Relaxed structures from a DFT study of an O vacancy near the interface of Al2O3 on Al0.25Ga0.75N(0001)

They can include metastable forms and reference structures, such as a clean host or a free molecule. Learned potentials proposed many of the starting structures, and made any amorphous part.

A periodic cell (Al71Ga56H4N75O78, charge +2), relaxed in r2SCAN:
284
Lattice="11.4785 0 0 -0.4415 11.47 0 -0.3357 -0.4538 23.5157" pbc="T T T"
N 5.592 3.165 0.017
N 3.502 0.881 0.071
N 2.551 3.967 0.097
N 7.877 5.482 0.071
N 0.817 10.049 0.117
N 0.374 1.661 0.216
N 8.755 2.386 0.171
N 10.977 4.773 0.161
N 4.728 6.282 0.191
N 6.94 8.589 0.177
N 3.971 9.332 0.239
N 6.553 0.161 0.316
N 1.754 7.059 0.282
N 10.059 7.82 0.335
N 9.132 10.911 0.327
Ga 7.382 3.712 0.707
Al 5.202 1.449 0.757
Ga 2.179 2.175 0.768
Ga 10.499 2.983 0.794
Ga 4.335 4.462 0.767
Ga 1.256 5.236 0.826
Ga 9.59 5.987 0.845
Ga 6.56 6.758 0.78
Al 3.506 7.568 0.844
Ga 2.581 10.592 0.803
Ga 10.967 11.318 0.833
Al 8.304 0.705 0.896
Ga 0.365 8.312 0.895
Ga 8.684 9.08 0.907
Al 5.687 9.831 0.865
N 5.183 1.39 2.678
N 2.161 2.163 2.718
N 10.527 2.959 2.729
N 7.404 3.718 2.686
N 4.324 4.481 2.716
N 6.533 6.792 2.728
N 3.409 7.555 2.727
N 5.67 9.887 2.746
N 2.564 10.659 2.74
N 8.25 0.674 2.766
N 1.257 5.293 2.766
N 9.622 6.003 2.782
N 0.403 8.29 2.817
N 8.735 9.082 2.817
N 10.958 11.361 2.764
Ga 5.646 3.191 3.332
Al 6.513 0.176 3.35
Al 3.454 0.925 3.353
Ga 0.372 1.686 3.378
Ga 8.74 2.466 3.367
Ga 2.562 3.969 3.363
Ga 10.964 4.739 3.397
Ga 7.837 5.497 3.367
Ga 4.762 6.279 3.352
Al 1.699 7.035 3.39
Ga 10.074 7.799 3.402
Ga 6.96 8.573 3.41
Ga 3.885 9.353 3.362
Ga 0.816 10.103 3.413
Ga 9.17 10.881 3.405
N 6.523 0.176 5.244
N 3.411 0.894 5.261
N 0.318 1.719 5.325
N 8.784 2.476 5.318
N 5.647 3.214 5.279
N 2.55 3.974 5.305
N 10.933 4.704 5.349
N 7.812 5.543 5.313
N 4.799 6.312 5.305
N 1.673 7.033 5.282
N 10.038 7.837 5.342
N 3.845 9.382 5.305
N 6.992 8.559 5.357
N 0.831 10.123 5.35
N 9.175 10.836 5.35
Ga 8.287 0.678 5.925
Ga 5.181 1.429 5.905
Ga 7.415 3.733 5.92
Ga 4.325 4.508 5.895
Ga 9.607 6.025 5.921
Al 6.531 6.805 5.911
Ga 3.436 7.578 5.923
Ga 0.352 8.324 5.942
Al 8.736 9.084 5.935
Ga 5.637 9.866 5.919
Al 2.557 10.628 5.929
Ga -0.085 -0.087 5.964
Ga 2.104 2.189 5.951
Al 10.506 2.956 5.95
Ga 1.228 5.255 5.956
N 4.269 4.502 7.833
N 6.528 6.81 7.798
N 8.751 9.101 7.828
N 2.569 10.609 7.826
N -0.056 -0.049 7.918
N 8.283 0.708 7.879
N 5.163 1.452 7.853
N 2.06 2.232 7.928
N 10.492 2.907 7.859
N 7.432 3.706 7.87
N 1.249 5.233 7.929
N 9.612 6.019 7.86
N 3.435 7.627 7.875
N 0.347 8.324 7.889
N 5.583 9.878 7.865
Ga 5.623 3.243 8.44
Ga 4.756 6.301 8.42
Ga 6.96 8.619 8.433
Ga 6.503 0.196 8.494
Ga 3.401 0.922 8.498
Al 0.328 1.693 8.527
Al 8.737 2.452 8.45
Al 2.572 3.979 8.471
Ga 10.9 4.726 8.487
Ga 7.836 5.529 8.46
Ga 1.678 7.063 8.499
Ga 10.056 7.799 8.499
Al 3.856 9.383 8.473
Ga 0.811 10.103 8.533
Ga 9.193 10.89 8.487
N 8.749 2.474 10.334
N 4.757 6.283 10.346
N 5.587 3.284 10.382
N 2.638 3.998 10.386
N 7.803 5.546 10.41
N 6.932 8.7 10.369
N 3.849 9.426 10.377
N 9.211 10.896 10.432
N 6.456 0.21 10.457
N 3.374 0.896 10.471
N 0.294 1.695 10.481
N 10.859 4.707 10.458
N 1.683 7.05 10.478
N 10.057 7.772 10.45
N 0.851 10.067 10.505
Ga 1.214 5.225 10.849
Ga 7.389 3.729 10.905
Ga 6.497 6.872 10.946
Ga 8.273 0.689 11.047
Ga 5.127 1.521 11.017
Ga 2.089 2.232 11.004
Al 10.429 2.939 10.99
Al 4.363 4.569 10.994
Ga 3.485 7.608 10.964
Ga 8.74 9.121 10.969
Al 5.596 9.913 10.972
Ga 0.332 8.282 11.129
Al 2.551 10.619 11.115
Ga -0.069 -0.169 11.163
Ga 9.528 6.023 11.154
H 8.313 0.693 12.579
O 1.086 5.041 12.691
O 6.57 7.339 12.723
O 5.355 9.907 12.72
O 10.382 2.994 12.824
O 7.311 3.409 12.751
O 4.675 4.745 12.784
O 3.843 7.494 12.779
O 9.033 9.003 12.803
O 4.745 2.016 12.852
O 1.897 2.424 12.938
O 2.598 10.851 12.934
O 8.972 6.145 12.992
O 0.226 7.943 13.047
O -0.257 10.737 12.985
Al 0.539 3.53 13.464
Al 8.126 7.69 13.528
Al 5.671 3.395 13.631
Al 8.736 2.893 13.722
Al 5.306 8.284 13.678
Al 3.958 6.052 13.797
Al 0.821 6.429 13.763
Al 4.193 10.714 13.801
Al 10.534 9.221 13.902
Al 3.325 2.14 13.97
Al 1.121 11.188 14.179
O 8.607 1.304 14.571
O -0.415 5.623 14.674
O 2.38 6.156 14.653
O 5.439 0.424 14.844
Al 9.288 5.756 14.761
O 6.921 8.571 14.756
O 4.239 9.304 14.847
O 0.324 0.91 14.905
O 4.133 3.449 14.915
O 5.072 6.772 14.924
O 9.045 3.987 15.039
O 9.484 7.667 14.983
O 2.957 0.776 15.089
O 6.68 2.93 15.089
O 9.442 10.207 15.106
Al 10.06 0.448 15.158
O 0.77 3.545 15.198
O 0.745 9.737 15.176
Al 6.967 1.112 15.421
O 7.501 5.854 15.571
Al 7.96 9.561 15.827
Al 6.478 7.241 16.003
Al 0.265 2.186 16.138
Al 7.488 4.142 16.184
Al -0.14 4.896 16.307
Al 4.411 0.767 16.391
Al 2.371 6.338 16.421
O 7.233 11.052 16.389
Al 4.032 9.013 16.526
O 10.238 1.374 16.656
Al 4.311 3.788 16.651
O 2.53 8.089 16.706
Al 0.994 9.068 16.773
O 9.731 5.749 16.85
Al 9.594 7.527 16.874
O 0.774 6.187 16.977
O 7.95 8.23 17.012
O 6.076 1.357 17.05
O 5.296 7.939 17.229
O 3.695 2.228 17.321
O 5.914 4.357 17.264
O 3.251 5.085 17.319
O 10.803 8.776 17.296
O 3.917 10.636 17.294
O -0.052 3.406 17.453
O 8.518 3.715 17.654
Al 7.126 0.318 17.924
Al 9.579 2.369 17.942
O 1.6 9.688 18.412
Al 9.079 5.284 18.546
O 8.503 1.088 18.64
O 9.716 7.179 18.907
Al 5.093 7.56 18.953
Al 10.267 9.131 18.984
Al 3.498 2.269 19.123
Al 5.95 4.554 19.07
O 5.878 10.711 19.078
O -0.57 10.952 19.079
O 2.138 3.481 19.224
Al 2.932 5.188 19.233
Al 4.039 10.523 19.169
O 3.139 0.489 19.284
Al 0.287 3.418 19.31
O 4.672 5.886 19.309
O 3.755 8.684 19.301
O 8.73 10.045 19.252
O 10.661 2.026 19.363
O 10.666 4.857 19.372
O 1.689 6.493 19.418
Al 1.121 11.078 19.374
Al 9.877 0.371 19.549
O 4.961 3.149 19.629
O 7.569 5.133 19.581
Al 1.974 8.263 19.576
Al -0.189 6.554 19.686
Al 7.12 9.621 19.71
O 6.523 8.02 19.795
O 0.14 8.41 19.985
O 3.097 4.964 21.148
O 3.897 10.562 21.122
O 0.539 3.548 21.189
O 1.122 11.024 21.161
O 9.38 0.53 21.284
O 6.785 1.937 21.251
O 3.379 2.116 21.287
O 5.847 4.678 21.447
O 10.799 6.237 21.443
O 2.064 8.518 21.383
Al 5.351 2.85 21.519
O 8.978 3.749 21.466
Al 7.633 5.048 21.542
O 7.243 9.695 21.483
O 8.024 6.841 21.606
O 4.842 7.55 21.582
O 10.036 9.164 21.638
Al 3.141 0.338 21.709
Al 2.236 3.522 21.739
Al 0.471 9.39 21.735
Al 8.396 2.019 21.806
Al 10.611 4.443 21.805
Al 4.494 5.796 21.846
Al 6.643 7.999 21.754
Al 3.69 8.913 21.893
Al 9.631 7.426 22.03
Al 8.77 10.388 22.027
H 0.018 1.186 22.711
H 6.268 -0.295 22.807
H 1.377 6.628 22.778

A periodic cell (Al71Ga56H4N75O78, charge -1, net moment 1 μB), relaxed in r2SCAN:
284
Lattice="11.4785 0 0 -0.4415 11.47 0 -0.3357 -0.4538 23.5157" pbc="T T T"
N 5.586 3.187 0.026
N 0.801 10.1 0.048
N 2.544 3.998 0.097
N 10.963 4.799 0.107
N 7.862 5.501 0.068
N 0.361 1.687 0.188
N 8.738 2.402 0.157
N 4.715 6.299 0.2
N 6.922 8.597 0.179
N 3.95 9.34 0.242
N 6.54 0.171 0.307
N 1.743 7.088 0.265
N 10.049 7.849 0.32
N 9.113 10.924 0.326
Al 5.178 1.462 0.718
Ga 2.183 2.183 0.718
Ga 7.367 3.726 0.695
Ga 2.564 10.635 0.749
Ga 10.489 3.012 0.754
Ga 4.325 4.474 0.765
Ga 1.234 5.259 0.795
Ga 9.587 6.005 0.814
Ga 6.547 6.766 0.781
Al 3.49 7.584 0.841
Ga 0.363 8.361 0.845
Ga 10.958 11.344 0.802
Al 8.288 0.723 0.881
Ga 8.67 9.093 0.899
Al 5.667 9.842 0.854
N 5.171 1.396 2.66
N 2.155 2.171 2.69
N 10.519 2.973 2.703
N 7.398 3.729 2.684
N 4.317 4.492 2.718
N 1.244 5.307 2.747
N 6.524 6.801 2.733
N 3.398 7.564 2.725
N 5.66 9.896 2.739
N 2.552 10.675 2.709
N 10.947 11.374 2.744
N 8.238 0.686 2.756
N 9.616 6.016 2.763
N 0.397 8.309 2.786
N 8.724 9.092 2.813
Al 6.501 0.186 3.337
Al 3.444 0.935 3.331
Ga 5.638 3.196 3.32
Ga 2.549 3.977 3.341
Ga 3.868 9.369 3.344
Ga 0.367 1.699 3.353
Ga 8.737 2.477 3.354
Ga 10.955 4.749 3.38
Ga 7.834 5.505 3.36
Ga 4.752 6.286 3.351
Al 1.685 7.048 3.37
Ga 10.072 7.809 3.383
Ga 6.951 8.582 3.405
Ga 0.809 10.119 3.392
Ga 9.163 10.893 3.392
N 6.52 0.177 5.237
N 3.406 0.894 5.248
N 0.312 1.72 5.311
N 8.784 2.475 5.312
N 5.645 3.212 5.277
N 2.545 3.975 5.293
N 10.929 4.704 5.34
N 7.81 5.544 5.313
N 4.796 6.314 5.309
N 1.666 7.034 5.268
N 10.035 7.838 5.333
N 3.839 9.386 5.296
N 0.827 10.126 5.339
N 9.17 10.835 5.344
N 6.988 8.56 5.356
Ga 8.284 0.679 5.925
Ga 5.175 1.428 5.902
Ga 2.099 2.19 5.943
Al 10.504 2.956 5.947
Ga 7.415 3.731 5.918
Ga 4.319 4.505 5.891
Ga 9.607 6.024 5.921
Al 6.529 6.804 5.911
Ga 3.428 7.58 5.917
Ga 0.348 8.325 5.936
Al 8.734 9.083 5.93
Ga 5.631 9.867 5.915
Al 2.552 10.631 5.922
Ga 11.388 -0.084 5.959
Ga 1.224 5.253 5.95
N 4.268 4.492 7.834
N 6.531 6.803 7.8
N 8.751 9.092 7.827
N 2.569 10.603 7.823
N -0.058 -0.055 7.92
N 8.282 0.702 7.886
N 5.159 1.443 7.855
N 2.056 2.224 7.925
N 10.494 2.898 7.858
N 7.437 3.695 7.874
N 1.252 5.221 7.928
N 9.618 6.007 7.865
N 3.432 7.621 7.874
N 0.348 8.311 7.887
N 5.583 9.872 7.866
Ga 5.626 3.233 8.444
Ga 4.756 6.294 8.419
Ga 6.961 8.613 8.441
Ga 6.5 0.189 8.504
Ga 3.394 0.917 8.511
Al 0.328 1.685 8.54
Al 8.746 2.444 8.463
Al 2.571 3.965 8.481
Ga 10.908 4.713 8.506
Ga 7.84 5.519 8.47
Ga 1.677 7.047 8.511
Ga 10.058 7.788 8.509
Al 3.855 9.375 8.475
Ga 0.81 10.09 8.534
Ga 9.193 10.879 8.497
N 8.769 2.46 10.349
N 4.764 6.27 10.343
N 5.597 3.266 10.386
N 2.651 3.973 10.393
N 7.811 5.528 10.422
N 6.934 8.689 10.379
N 3.854 9.411 10.377
N 9.21 10.872 10.444
N 6.458 0.199 10.471
N 3.366 0.882 10.485
N 0.296 1.675 10.491
N 10.872 4.686 10.481
N 1.69 7.021 10.491
N 10.06 7.751 10.46
N 0.855 10.038 10.502
Ga 7.399 3.709 10.921
Ga 1.23 5.19 10.892
Ga 5.118 1.508 11.036
Al 10.451 2.921 11.043
Al 4.374 4.555 10.996
Ga 6.502 6.856 10.957
Ga 3.49 7.591 10.975
Ga 8.745 9.097 11
Al 5.596 9.901 10.989
Ga 8.279 0.675 11.059
Ga 2.078 2.221 11.059
Al 2.55 10.597 11.119
Ga -0.063 -0.194 11.174
Ga 9.54 5.998 11.179
Ga 0.338 8.251 11.151
H 8.32 0.685 12.592
O 1.154 4.968 12.726
O 6.595 7.317 12.731
O 5.35 9.888 12.735
O 7.316 3.358 12.759
O 4.711 4.747 12.771
O 3.868 7.472 12.784
O 9.055 8.942 12.827
O 4.719 2.019 12.861
O 10.389 2.961 12.871
O 2.594 10.797 12.927
O 1.861 2.406 12.982
O 8.997 6.085 13.02
O -0.249 10.685 12.97
O 0.224 7.86 13.061
Al 5.671 3.379 13.638
Al 8.154 7.624 13.559
Al 8.744 2.837 13.742
Al 0.504 3.529 13.663
Al 5.325 8.267 13.695
Al 3.969 6.029 13.808
Al 0.822 6.352 13.783
Al 4.176 10.703 13.826
Al 10.563 9.179 13.943
Al 3.298 2.155 13.994
Al 1.112 11.162 14.176
O 8.632 1.265 14.612
O -0.369 5.337 14.611
O 2.389 6.162 14.664
O 5.482 0.398 14.833
Al 9.332 5.682 14.806
O 6.955 8.54 14.759
O 4.122 3.502 14.884
O 5.094 6.753 14.923
O 4.241 9.28 14.862
O 3.026 0.728 15.048
O 0.363 0.812 14.968
O 9.593 7.583 14.992
O 6.659 2.905 15.099
O 9.012 3.929 15.057
O 0.734 9.666 15.123
O 9.448 10.18 15.113
Al 10.114 0.439 15.228
Al 6.991 1.08 15.437
O 0.846 3.324 15.395
O 7.515 5.833 15.54
Al 7.98 9.535 15.85
Al 6.5 7.217 16.014
Al 7.488 4.122 16.186
Al -0.105 4.697 16.331
Al 4.437 0.764 16.387
Al 2.334 6.351 16.432
O 7.224 11.001 16.405
Al 0.556 1.846 16.527
Al 4.316 3.842 16.621
Al 4.013 9.014 16.55
O 2.485 8.103 16.731
O 10.272 1.268 16.752
O 9.748 5.674 16.814
Al 0.979 9.156 16.778
O 0.737 6.09 16.916
Al 9.644 7.462 16.901
O 6.101 1.336 17.047
O 7.979 8.158 16.983
O 5.916 4.408 17.238
O 5.297 7.936 17.221
O 3.762 2.27 17.258
O 3.265 5.131 17.307
O 10.802 8.771 17.295
O 3.928 10.643 17.286
O -0.186 3.36 17.555
O 8.485 3.692 17.672
Al 7.133 0.29 17.93
Al 9.608 2.369 17.943
O 1.56 9.827 18.369
O 8.468 1.098 18.644
Al 9.098 5.24 18.551
O 9.724 7.108 18.855
Al 5.059 7.582 18.946
Al 1.462 0.001 18.986
Al 3.484 2.302 19.03
Al 5.938 4.58 19.048
Al 10.257 9.193 18.972
O 5.872 10.702 19.083
O 2.155 3.557 19.223
Al 2.916 5.241 19.233
O 8.655 10.009 19.192
Al 4.049 10.56 19.192
O -0.662 10.905 19.186
Al 0.295 3.332 19.334
O 4.66 5.912 19.307
O 3.728 8.722 19.251
O 3.384 0.542 19.408
O 1.689 6.571 19.363
O 10.543 2.048 19.481
O 10.667 4.831 19.475
Al 1.927 8.384 19.521
Al 9.823 0.377 19.561
O 4.938 3.199 19.592
O 7.558 5.141 19.579
Al -0.179 6.568 19.679
Al 7.085 9.608 19.72
O 6.489 8.008 19.802
O 0.108 8.422 19.941
O 1.565 -0.324 21.003
O 0.552 3.52 21.206
O 3.054 5.04 21.161
O 3.957 10.538 21.16
O 9.292 0.518 21.29
O 6.741 1.97 21.25
O 3.424 2.209 21.338
O 2.036 8.6 21.338
O 10.813 6.281 21.444
Al 3.152 0.372 21.535
Al 5.293 2.869 21.49
O 8.944 3.768 21.468
O 5.818 4.704 21.454
Al 7.61 5.062 21.53
O 7.217 9.684 21.49
O 8.022 6.857 21.603
O 4.812 7.567 21.586
O 10.009 9.198 21.606
Al 0.464 9.546 21.61
Al 2.245 3.557 21.734
Al 10.601 4.463 21.712
Al 8.36 2.036 21.781
Al 6.619 7.996 21.755
Al 4.471 5.821 21.852
Al 3.658 8.931 21.894
Al 9.636 7.462 22.011
Al 8.736 10.39 22.026
H 0.021 1.207 22.681
H 6.24 -0.298 22.797
H 1.372 6.66 22.759
N 3.162 0.447 23.506

A periodic cell (Al71Ga56H4N75O78), relaxed in r2SCAN:
284
Lattice="11.4785 0 0 -0.4415 11.47 0 -0.3357 -0.4538 23.5157" pbc="T T T"
N 3.495 0.902 0
N 5.587 3.188 0.04
N 2.544 3.999 0.104
N 10.963 4.798 0.111
N 7.861 5.501 0.079
N 0.801 10.101 0.056
N 0.36 1.687 0.196
N 8.739 2.403 0.165
N 4.715 6.299 0.208
N 6.922 8.596 0.186
N 3.948 9.34 0.246
N 6.54 0.171 0.313
N 1.742 7.088 0.272
N 10.049 7.847 0.326
N 9.113 10.923 0.331
Al 5.178 1.462 0.722
Ga 2.183 2.184 0.719
Ga 7.367 3.726 0.696
Ga 2.564 10.635 0.75
Ga 10.488 3.013 0.756
Ga 4.326 4.475 0.768
Ga 1.232 5.258 0.795
Ga 9.587 6.004 0.814
Ga 6.547 6.766 0.783
Al 3.49 7.584 0.843
Ga 0.361 8.361 0.847
Ga 10.957 11.343 0.804
Al 8.288 0.723 0.883
Ga 8.67 9.092 0.899
Al 5.666 9.842 0.855
N 5.171 1.397 2.666
N 2.154 2.172 2.695
N 10.519 2.973 2.708
N 7.399 3.728 2.69
N 4.316 4.492 2.724
N 6.524 6.8 2.737
N 3.398 7.564 2.73
N 5.66 9.895 2.743
N 2.552 10.674 2.714
N 10.947 11.374 2.748
N 8.239 0.685 2.761
N 1.244 5.306 2.75
N 9.617 6.015 2.767
N 0.396 8.309 2.789
N 8.724 9.091 2.816
Al 6.501 0.186 3.338
Al 3.443 0.935 3.332
Ga 5.638 3.195 3.32
Ga 2.548 3.977 3.341
Ga 3.868 9.369 3.344
Ga 0.366 1.699 3.353
Ga 8.737 2.476 3.354
Ga 10.955 4.749 3.38
Ga 7.834 5.505 3.358
Ga 4.752 6.287 3.35
Al 1.684 7.047 3.371
Ga 10.071 7.809 3.381
Ga 6.95 8.582 3.404
Ga 0.809 10.118 3.392
Ga 9.163 10.892 3.391
N 6.518 0.178 5.239
N 3.404 0.896 5.25
N 0.312 1.72 5.311
N 8.783 2.475 5.313
N 5.643 3.213 5.277
N 2.543 3.975 5.294
N 10.929 4.704 5.34
N 7.811 5.543 5.312
N 4.794 6.313 5.308
N 1.665 7.034 5.27
N 10.035 7.837 5.332
N 3.838 9.386 5.296
N 0.826 10.125 5.339
N 9.17 10.837 5.344
N 6.987 8.56 5.356
Ga 8.283 0.678 5.923
Ga 5.174 1.429 5.901
Ga 2.098 2.19 5.943
Al 10.504 2.956 5.946
Ga 7.414 3.732 5.916
Ga 4.319 4.505 5.889
Ga 1.223 5.254 5.949
Ga 9.606 6.024 5.919
Al 6.529 6.804 5.909
Ga 3.428 7.58 5.915
Ga 0.347 8.325 5.934
Al 8.733 9.083 5.928
Ga 5.631 9.867 5.914
Al 2.551 10.631 5.922
Ga 11.389 -0.085 5.958
N 4.268 4.492 7.83
N 6.531 6.802 7.797
N 8.752 9.091 7.824
N 2.568 10.603 7.822
N -0.059 -0.056 7.916
N 8.283 0.701 7.882
N 5.158 1.443 7.852
N 2.056 2.224 7.921
N 10.496 2.9 7.857
N 7.436 3.695 7.87
N 1.25 5.221 7.925
N 9.617 6.008 7.862
N 3.432 7.619 7.869
N 0.347 8.31 7.883
N 5.583 9.871 7.863
Ga 5.625 3.233 8.441
Ga 4.756 6.293 8.416
Ga 6.961 8.613 8.439
Ga 6.499 0.189 8.501
Ga 3.394 0.918 8.509
Al 0.328 1.684 8.539
Al 8.745 2.444 8.462
Al 2.571 3.965 8.478
Ga 10.905 4.715 8.504
Ga 7.839 5.518 8.467
Ga 1.677 7.048 8.507
Ga 10.057 7.788 8.506
Al 3.854 9.375 8.472
Ga 0.809 10.09 8.532
Ga 9.192 10.878 8.495
N 8.769 2.46 10.346
N 4.764 6.269 10.338
N 5.596 3.267 10.379
N 2.648 3.974 10.388
N 7.81 5.528 10.417
N 6.935 8.689 10.374
N 3.852 9.41 10.372
N 9.209 10.873 10.44
N 6.455 0.2 10.464
N 3.363 0.884 10.479
N 0.296 1.674 10.488
N 10.872 4.688 10.476
N 1.69 7.022 10.482
N 10.06 7.751 10.453
N 0.853 10.038 10.496
Ga 7.398 3.708 10.92
Ga 1.23 5.192 10.891
Ga 5.117 1.51 11.033
Al 10.45 2.922 11.042
Al 4.373 4.554 10.994
Ga 6.502 6.855 10.957
Ga 3.491 7.591 10.974
Ga 8.744 9.097 11
Al 5.595 9.9 10.988
Ga 8.277 0.675 11.06
Ga 2.077 2.223 11.061
Ga 0.337 8.252 11.148
Al 2.55 10.597 11.116
Ga -0.066 -0.195 11.173
Ga 9.539 6 11.175
H 8.315 0.671 12.592
O 1.156 4.974 12.72
O 6.598 7.318 12.726
O 5.347 9.89 12.731
O 7.315 3.356 12.753
O 4.711 4.747 12.765
O 3.869 7.471 12.778
O 9.059 8.939 12.821
O 4.716 2.02 12.852
O 10.387 2.966 12.865
O 2.593 10.797 12.92
O 1.859 2.412 12.977
O 9.005 6.084 13.01
O 0.229 7.858 13.048
O -0.247 10.686 12.962
Al 5.67 3.377 13.637
Al 8.158 7.622 13.56
Al 8.741 2.837 13.743
Al 0.499 3.541 13.666
Al 5.327 8.269 13.695
Al 3.972 6.03 13.807
Al 0.826 6.355 13.783
Al 4.174 10.705 13.826
Al 10.565 9.178 13.945
Al 3.295 2.155 13.991
Al 1.112 11.16 14.176
O 8.633 1.263 14.605
O -0.364 5.328 14.602
O 2.393 6.163 14.661
O 5.483 0.402 14.829
Al 9.336 5.68 14.803
O 6.959 8.541 14.755
O 4.124 3.5 14.878
O 5.097 6.755 14.919
O 4.242 9.28 14.86
O 3.027 0.722 15.04
O 0.363 0.809 14.968
O 9.6 7.58 14.984
O 6.665 2.906 15.093
O 9.015 3.929 15.055
O 0.73 9.659 15.116
O 9.448 10.179 15.109
Al 10.114 0.438 15.23
Al 6.994 1.079 15.436
O 0.849 3.322 15.394
O 7.519 5.835 15.529
Al 7.981 9.536 15.849
Al 6.504 7.217 16.013
Al 7.49 4.123 16.183
Al -0.101 4.698 16.331
Al 4.441 0.764 16.384
Al 2.337 6.354 16.43
O 7.227 11.003 16.405
Al 0.555 1.847 16.527
Al 4.016 9.016 16.55
Al 4.315 3.844 16.617
O 2.488 8.106 16.729
O 10.272 1.272 16.751
O 9.751 5.671 16.81
Al 0.979 9.154 16.776
O 0.735 6.1 16.903
Al 9.648 7.46 16.9
O 6.103 1.337 17.045
O 7.983 8.155 16.978
O 5.916 4.411 17.232
O 5.299 7.936 17.22
O 3.762 2.27 17.252
O 3.263 5.13 17.307
O 10.801 8.772 17.294
O 3.929 10.645 17.287
O -0.181 3.363 17.558
O 8.485 3.694 17.672
Al 7.133 0.291 17.931
Al 9.607 2.37 17.945
O 1.559 9.826 18.369
O 8.468 1.098 18.648
Al 9.099 5.239 18.552
O 9.725 7.101 18.853
Al 5.059 7.582 18.945
Al 1.462 0.001 18.984
Al 3.487 2.302 19.022
Al 5.938 4.579 19.041
Al 10.259 9.198 18.969
O 5.872 10.704 19.085
O 2.158 3.555 19.231
Al 2.916 5.242 19.235
O 8.657 10.008 19.202
Al 4.05 10.561 19.193
O -0.661 10.907 19.19
Al 0.297 3.33 19.337
O 4.66 5.911 19.31
O 3.728 8.721 19.258
O 3.385 0.545 19.416
O 1.685 6.57 19.363
O 10.543 2.049 19.483
O 10.666 4.828 19.487
Al 1.925 8.383 19.522
Al 9.823 0.378 19.565
O 4.939 3.198 19.593
O 7.555 5.138 19.582
Al -0.18 6.568 19.683
Al 7.083 9.609 19.724
O 6.487 8.009 19.807
O 0.104 8.423 19.945
O 1.564 -0.322 21.011
O 0.553 3.516 21.214
O 3.052 5.044 21.168
O 3.957 10.539 21.167
O 9.294 0.52 21.297
O 6.737 1.966 21.265
O 2.032 8.598 21.343
O 3.43 2.211 21.354
Al 3.153 0.373 21.535
Al 5.29 2.87 21.491
O 8.941 3.768 21.477
O 5.816 4.701 21.466
Al 7.607 5.06 21.528
O 10.814 6.282 21.45
O 7.216 9.683 21.496
O 8.02 6.854 21.61
O 4.812 7.567 21.597
O 10.012 9.198 21.619
Al 0.463 9.546 21.611
Al 2.247 3.557 21.735
Al 10.601 4.462 21.706
Al 8.359 2.035 21.785
Al 6.618 7.995 21.756
Al 4.471 5.821 21.855
Al 3.656 8.931 21.894
Al 9.635 7.461 22.014
Al 8.736 10.389 22.028
H 0.021 1.207 22.69
H 6.239 -0.296 22.803
H 1.37 6.661 22.767
